CuRhF4 (Cmmm)

This crystal was modelled from AgRhF4 (Cmmm; itself a constructed crystal) by replacing Ag by Cu.

Method
We optimised the atoms and lattice with plane-wave r2SCAN+D3(BJ) in our DFT code, keeping the symmetry. For comparison we relaxed it with rVV10 (our DFT code).

Computing times, on virtual CPUs of a shared Intel Xeon server
Method | k-points | One run
r2SCAN+D3(BJ) (our DFT code) | 7×7×11 | 1.9 min on 2 CPUs
rVV10 (our DFT code) | 7×7×11 | 92 s on 2 CPUs
HSE06+D3(BJ) (VASP) | 4×4×6 | not given
One run is the wall time to compute the 6-atom cell from scratch, at fixed geometry with those k-points, plus any analysis of its bands, orbitals and charges, which differs between methods.

r2SCAN+D3(BJ) tends to overstate a metal's moments. r2SCAN+D3(BJ) often misses the gap of magnetic compounds like this one. The density of states is a broadened average over interpolated bands, and can be 20% or more from the value at the Fermi level itself. The spins were started parallel, and another order may lie lower.

Properties
Property | r2SCAN+D3(BJ) | rVV10
Formation energy (eV/atom) | −1.576 | −1.500
Spin moment per atom (μB) | 0.00 | 0.05
Volume per atom (Å³) | 11.96 | 12.66
Density of states at E_F (states/eV per atom) | 0.29 | 0.42
Highest phonon at Γ (cm⁻¹) | 491 | n/a

It has no band gap in r2SCAN+D3(BJ), and the states at the Fermi level are mainly Cu d and Rh d. The hybrid HSE06+D3(BJ) in our DFT code has no result, as its electronic state failed the program's own checks.

Stability
At 0 K, r2SCAN+D3(BJ) finds it unstable, with imaginary vibration at the zone centre (down to 60i cm⁻¹).

Structure
The crystal is orthorhombic (Cmmm). Its primitive cell in fractional coordinates:
a, b, c = 4.652, 4.652, 3.317 Å; α, β, γ = 90°, 90°, 89.12°
F 0.1981 0.1981 0.5
F 0.8019 0.8019 0.5
F 0.698 0.302 0
F 0.302 0.698 0
Rh 0.5 0.5 0.5
Cu 0 0 0